Relaxed structures: Fm-3m Pt(110) on P21/m Y2S3(10-1)

7 cells of Pt(110) on 1 of Y2S3(10-1), with [001] along [010]; the film is strained by +2.0% and −2.8% in the plane and +0.6% along its normal. The learned potential PET-MAD placed the film on the substrate, for up to three pairs of terminations. DFT then relaxed up to 6 Å on each side of the interface, with the rest of the substrate held and the rest of the film rigid, and the same atoms of each slab alone.

The interface (63 Pt, 36 S and 24 Y atoms), relaxed in r2SCAN+rVV10:
123
Lattice="4.0147 0 0 0 18.9253 0 0 0 44.8" pbc="T T F"
S 1.002 8.205 6.596
S 1.006 2.932 6.73
Y 1.002 5.604 6.889
Y 3.007 9.569 7.94
S 1 11.361 8.275
S 3.012 5.478 8.423
Y 3.013 2.661 8.556
S 1.005 16.111 9.43
Y 1 13.512 9.972
S 1.004 3.481 10.29
S 3.011 8.256 10.308
S 3.013 0.627 10.492
Y 3.013 16.859 11.084
Y 3.011 5.324 11.155
S 3.009 14.171 11.514
S 1.004 11.506 11.873
Y 1.005 8.859 11.994
Y 1.005 1.393 12.232
S 1.004 6.219 12.633
S 3.011 3.361 13.037
S 1.004 17.565 12.992
Y 3.011 12.321 13.464
S 3.011 9.428 13.885
Y 1.004 4.343 14.745
S 3.011 14.816 14.782
S 1.004 1.392 15.037
Y 1.004 16.446 15.495
S 1.004 12.084 15.567
Y 1.004 9.364 15.864
S 1.004 6.744 16.061
S 3.011 4.087 16.573
Y 3.011 1.467 16.77
Y 3.011 13.31 17.139
S 3.011 17.672 17.067
S 3.011 9.438 17.598
Y 3.011 6.487 17.889
S 1.004 14.94 17.852
S 1.004 1.403 18.749
Y 1.004 17.435 19.17
S 1.004 7.47 19.598
S 3.011 12.191 19.642
S 2.958 4.466 19.954
Y 3.066 9.468 20.329
Y 2.846 1.851 20.772
S 3.014 18.124 20.853
S 1.038 15.497 21.114
Y 0.952 5.473 21.38
Y 1.018 12.857 21.536
S 1.073 10.233 22.049
S 3.136 7.449 22.189
S 0.799 2.128 22.503
Y 3.029 16.029 22.711
S 3.025 13.479 23.273
Y 1.137 8.239 23.837
S 1.611 5.435 23.904
S 2.129 17.779 24.646
Y 0.184 0.766 25.043
S 2.162 2.698 25.441
Y 3.749 5.131 25.634
S 3.076 8.113 25.68
Pt 2.076 17.548 26.988
Pt 1.883 6.738 27.216
Pt 2.034 9.5 27.197
Pt 2.046 1.3 27.285
Pt 2.066 12.185 27.287
Pt 2.059 14.87 27.269
Pt 1.859 4.009 27.391
Pt 0.077 10.839 28.444
Pt 0.05 16.196 28.399
Pt 0.047 13.524 28.474
Pt 0.047 18.858 28.475
Pt 3.955 5.453 28.594
Pt 3.961 2.649 28.687
Pt 4.014 8.174 28.666
Pt 2.042 17.516 29.803
Pt 1.987 1.288 29.997
Pt 1.964 4.061 30.045
Pt 1.978 6.789 30.002
Pt 2.018 9.529 29.99
Pt 2.036 12.196 29.99
Pt 2.018 14.854 29.99
Pt 0.001 10.824 31.341
Pt 4.011 16.238 31.311
Pt 4.003 18.897 31.323
Pt 3.978 2.683 31.41
Pt 3.984 5.417 31.382
Pt 3.991 8.126 31.4
Pt 4.003 13.534 31.366
Pt 1.984 1.354 32.758
Pt 1.984 4.058 32.758
Pt 1.984 6.761 32.758
Pt 1.984 9.465 32.758
Pt 1.984 12.169 32.758
Pt 1.984 14.872 32.758
Pt 1.984 17.576 32.758
Pt 3.991 0.001 34.13
Pt 3.991 2.704 34.13
Pt 3.991 5.408 34.13
Pt 3.991 8.111 34.13
Pt 3.991 10.815 34.13
Pt 3.991 13.519 34.13
Pt 3.991 16.222 34.13
Pt 1.985 1.351 35.514
Pt 1.985 4.054 35.514
Pt 1.985 6.758 35.514
Pt 1.985 9.462 35.514
Pt 1.985 12.165 35.514
Pt 1.985 14.869 35.514
Pt 1.985 17.573 35.514
Pt 3.996 2.698 37.024
Pt 3.996 5.402 37.024
Pt 3.996 8.105 37.024
Pt 3.996 10.809 37.024
Pt 3.996 13.513 37.024
Pt 3.996 16.216 37.024
Pt 3.996 18.92 37.024
Pt 1.99 1.345 38.196
Pt 1.99 4.048 38.196
Pt 1.99 6.752 38.196
Pt 1.99 9.456 38.196
Pt 1.99 12.159 38.196
Pt 1.99 14.863 38.196
Pt 1.99 17.566 38.196

The slab of P21/m Y2S3(10-1) alone (36 S and 24 Y atoms), relaxed in r2SCAN+rVV10:
60
Lattice="4.0147 0 0 0 18.9253 0 0 0 33.6" pbc="T T F"
S 1.002 8.205 7.086
S 1.006 2.932 7.22
Y 1.002 5.604 7.379
Y 3.007 9.569 8.43
S 1 11.361 8.765
S 3.012 5.478 8.913
Y 3.013 2.661 9.046
S 1.005 16.111 9.92
Y 1 13.512 10.462
S 1.004 3.481 10.78
S 3.011 8.256 10.798
S 3.013 0.627 10.982
Y 3.011 5.324 11.646
Y 3.013 16.859 11.574
S 3.009 14.171 12.004
S 1.004 11.506 12.363
Y 1.005 8.859 12.484
Y 1.005 1.393 12.722
S 1.004 6.219 13.123
S 3.011 3.361 13.527
S 1.004 17.565 13.482
Y 3.011 12.321 13.954
S 3.011 9.428 14.375
Y 1.004 4.343 15.235
S 3.011 14.816 15.272
S 1.004 1.392 15.527
Y 1.004 16.446 15.985
S 1.004 12.084 16.057
Y 1.004 9.364 16.354
S 1.004 6.744 16.551
S 3.011 4.087 17.063
Y 3.011 1.467 17.26
Y 3.011 13.31 17.629
S 3.011 17.672 17.557
S 3.011 9.438 18.088
S 1.004 14.94 18.343
Y 3.011 6.487 18.379
S 1.004 1.403 19.239
Y 1.004 17.435 19.66
S 1.004 7.47 20.087
S 3.011 12.191 20.132
S 3.011 4.531 20.407
Y 3.011 9.426 20.881
Y 3.011 1.926 21.134
S 3.011 18.212 21.263
S 1.005 15.552 21.601
Y 1.004 5.461 21.912
Y 1.005 12.871 22.049
S 1.004 10.176 22.632
S 1.003 2.536 22.812
S 3.011 7.299 22.791
Y 3.012 16.206 23.149
S 3.012 13.608 23.712
Y 1.005 8.133 24.535
S 1.004 5.311 24.654
S 3.01 18.344 24.853
Y 1.002 1.219 25.182
Y 3.011 5.187 26.197
S 3.012 7.85 26.357
S 3.009 2.587 26.511

The strained slab of Fm-3m Pt(110) alone (63 Pt atoms), relaxed in r2SCAN+rVV10:
63
Lattice="4.0147 0 0 0 18.9253 0 0 0 24" pbc="T T F"
Pt 1.984 1.329 6.589
Pt 1.984 4.033 6.59
Pt 1.984 6.736 6.59
Pt 1.984 9.44 6.589
Pt 1.985 12.144 6.589
Pt 1.984 14.847 6.59
Pt 1.984 17.55 6.589
Pt 3.99 2.686 7.748
Pt 3.99 5.389 7.748
Pt 3.99 8.093 7.749
Pt 3.99 10.796 7.747
Pt 3.99 13.5 7.749
Pt 3.99 16.204 7.749
Pt 3.99 18.907 7.746
Pt 1.979 1.347 9.258
Pt 1.979 4.051 9.258
Pt 1.978 6.754 9.258
Pt 1.978 9.458 9.258
Pt 1.979 12.161 9.258
Pt 1.979 14.865 9.258
Pt 1.978 17.569 9.258
Pt 3.984 0.001 10.61
Pt 3.984 2.705 10.611
Pt 3.984 5.409 10.611
Pt 3.984 8.112 10.611
Pt 3.984 10.816 10.61
Pt 3.984 13.52 10.611
Pt 3.984 16.223 10.611
Pt 1.976 1.355 12.007
Pt 1.976 4.058 12.007
Pt 1.976 6.762 12.007
Pt 1.976 9.465 12.007
Pt 1.976 12.169 12.007
Pt 1.976 14.873 12.007
Pt 1.976 17.576 12.007
Pt 3.984 0.001 13.379
Pt 3.984 2.704 13.379
Pt 3.984 5.408 13.379
Pt 3.984 8.112 13.379
Pt 3.984 10.815 13.379
Pt 3.984 13.519 13.379
Pt 3.984 16.223 13.379
Pt 1.977 1.351 14.763
Pt 1.977 4.055 14.763
Pt 1.977 6.758 14.763
Pt 1.977 9.462 14.763
Pt 1.977 12.165 14.763
Pt 1.977 14.869 14.763
Pt 1.977 17.573 14.763
Pt 3.988 2.698 16.273
Pt 3.988 5.402 16.273
Pt 3.988 8.106 16.273
Pt 3.988 10.809 16.273
Pt 3.988 13.513 16.273
Pt 3.988 16.217 16.273
Pt 3.988 18.92 16.273
Pt 1.982 1.345 17.445
Pt 1.982 4.049 17.445
Pt 1.982 6.752 17.445
Pt 1.982 9.456 17.445
Pt 1.982 12.159 17.445
Pt 1.982 14.863 17.445
Pt 1.982 17.567 17.445

The interface (63 Pt, 36 S and 24 Y atoms), relaxed in r2SCAN+rVV10:
123
Lattice="4.0147 0 0 0 18.9253 0 0 0 48" pbc="T T F"
S 3.009 8.593 7.408
Y 3.005 6.223 8.636
Y 1.001 9.533 8.92
S 1.002 12.21 8.977
S 3.009 3.944 9.824
S 0.999 6.957 10.017
Y 3.01 12.554 10.668
S 3.01 9.795 10.952
Y 1.003 4.538 11.603
S 3.012 15.087 11.753
S 1.004 0.487 12.129
S 1.003 12.187 12.744
Y 1.003 16.681 12.685
Y 1.003 9.432 12.923
S 1.004 6.765 13.201
S 3.011 3.96 13.396
Y 3.012 1.281 13.728
Y 3.011 13.373 14.276
S 3.009 17.581 14.369
S 3.011 9.438 14.685
S 1.004 14.94 14.94
Y 3.011 6.487 14.976
S 1.004 1.403 15.837
Y 1.004 17.435 16.257
S 1.004 7.47 16.685
S 3.011 12.191 16.73
S 3.011 4.611 17.089
Y 3.011 9.351 17.46
Y 3.011 2.012 17.761
S 3.011 18.232 17.858
S 1.004 15.571 18.287
Y 1.004 12.866 18.384
Y 1.004 5.527 18.685
S 1.004 10.267 19.056
S 1.004 2.687 19.415
S 3.011 7.408 19.46
Y 3.011 16.368 19.888
S 3.011 13.475 20.308
Y 1.004 8.391 21.169
S 3.011 18.864 21.205
S 1.004 5.44 21.46
S 1.005 16.227 21.795
Y 1.002 1.485 21.877
Y 1.013 13.58 22.422
S 1.04 10.887 22.559
S 3.014 8.076 22.977
Y 3.005 5.457 23.154
S 3.003 2.691 23.48
Y 3.012 17.085 23.481
S 3.019 14.399 24.015
Y 3.062 10.42 24.45
S 1.002 18.723 24.415
S 0.967 5.136 25.18
Y 0.993 2.303 25.494
S 1.063 11.381 25.991
S 3.115 8.29 26.293
Y 2.94 5.67 26.988
S 2.998 2.712 27.219
Y 1.149 9.493 27.739
S 0.926 6.403 28.784
Pt 3.269 2.281 29.497
Pt 3.208 7.83 29.509
Pt 3.279 4.927 29.669
Pt 3.23 10.512 29.671
Pt 3.253 13.162 29.696
Pt 3.264 15.848 29.696
Pt 3.273 18.525 29.69
Pt 1.266 0.935 30.837
Pt 1.315 3.629 30.918
Pt 1.26 9.107 30.887
Pt 1.243 11.82 30.91
Pt 1.257 14.502 30.858
Pt 1.266 17.18 30.879
Pt 1.349 6.366 31.087
Pt 3.295 2.256 32.249
Pt 3.331 4.963 32.444
Pt 3.325 7.749 32.376
Pt 3.281 10.447 32.394
Pt 3.274 13.146 32.386
Pt 3.279 15.825 32.386
Pt 3.282 18.503 32.391
Pt 1.276 0.953 33.719
Pt 1.301 3.622 33.746
Pt 1.292 9.068 33.743
Pt 1.277 14.476 33.744
Pt 1.301 6.353 33.759
Pt 1.272 11.776 33.755
Pt 1.28 17.177 33.752
Pt 3.29 2.306 35.146
Pt 3.29 5.01 35.146
Pt 3.29 7.713 35.146
Pt 3.29 10.417 35.146
Pt 3.29 13.121 35.146
Pt 3.29 15.824 35.146
Pt 3.29 18.528 35.146
Pt 1.282 0.953 36.518
Pt 1.282 3.656 36.518
Pt 1.282 6.36 36.518
Pt 1.282 9.063 36.518
Pt 1.282 11.767 36.518
Pt 1.282 14.471 36.518
Pt 1.282 17.174 36.518
Pt 3.291 2.303 37.902
Pt 3.291 5.006 37.902
Pt 3.291 7.71 37.902
Pt 3.291 10.414 37.902
Pt 3.291 13.117 37.902
Pt 3.291 15.821 37.902
Pt 3.291 18.524 37.902
Pt 1.287 0.947 39.412
Pt 1.287 3.65 39.412
Pt 1.287 6.354 39.412
Pt 1.287 9.057 39.412
Pt 1.287 11.761 39.412
Pt 1.287 14.465 39.412
Pt 1.287 17.168 39.412
Pt 3.296 2.297 40.584
Pt 3.296 5 40.584
Pt 3.296 7.704 40.584
Pt 3.296 10.408 40.584
Pt 3.296 13.111 40.584
Pt 3.296 15.815 40.584
Pt 3.296 18.518 40.584

The slab of P21/m Y2S3(10-1) alone (36 S and 24 Y atoms), relaxed in r2SCAN+rVV10:
60
Lattice="4.0147 0 0 0 18.9253 0 0 0 34.56" pbc="T T F"
S 3.009 8.593 6.617
Y 3.005 6.223 7.845
Y 1.001 9.533 8.129
S 1.002 12.21 8.186
S 3.009 3.944 9.033
S 0.999 6.957 9.226
Y 3.01 12.554 9.877
S 3.01 9.795 10.161
Y 1.003 4.538 10.812
S 3.012 15.087 10.962
S 1.004 0.487 11.338
Y 1.003 16.681 11.893
S 1.003 12.187 11.953
Y 1.003 9.432 12.132
S 1.004 6.765 12.41
S 3.011 3.96 12.605
Y 3.012 1.281 12.937
Y 3.011 13.373 13.485
S 3.009 17.581 13.578
S 3.011 9.438 13.894
S 1.004 14.94 14.149
Y 3.011 6.487 14.185
S 1.004 1.403 15.046
Y 1.004 17.435 15.466
S 1.004 7.47 15.894
S 3.011 12.191 15.938
S 3.011 4.611 16.298
Y 3.011 9.351 16.669
Y 3.011 2.012 16.97
S 3.011 18.232 17.066
S 1.004 15.571 17.496
Y 1.004 12.866 17.593
Y 1.004 5.527 17.894
S 1.004 10.267 18.265
S 1.004 2.687 18.624
S 3.011 7.408 18.669
Y 3.011 16.368 19.096
S 3.011 13.475 19.517
Y 1.004 8.391 20.378
S 3.011 18.864 20.414
S 1.004 5.44 20.669
S 1.004 16.229 20.998
Y 1.004 1.498 21.074
Y 1.005 13.603 21.624
S 1.003 10.913 21.939
S 3.011 8.103 22.159
Y 3.011 5.439 22.424
S 3.011 2.695 22.613
Y 3.011 17.119 22.675
S 3.012 14.39 23.23
S 1.004 18.724 23.602
Y 3.01 10.34 23.733
S 1.003 5.102 24.402
Y 1.004 2.342 24.676
S 3.009 7.926 25.33
S 1.002 10.944 25.523
S 3.011 2.674 26.373
Y 3.01 5.354 26.433
Y 1.002 8.668 26.719
S 1.002 6.301 27.944
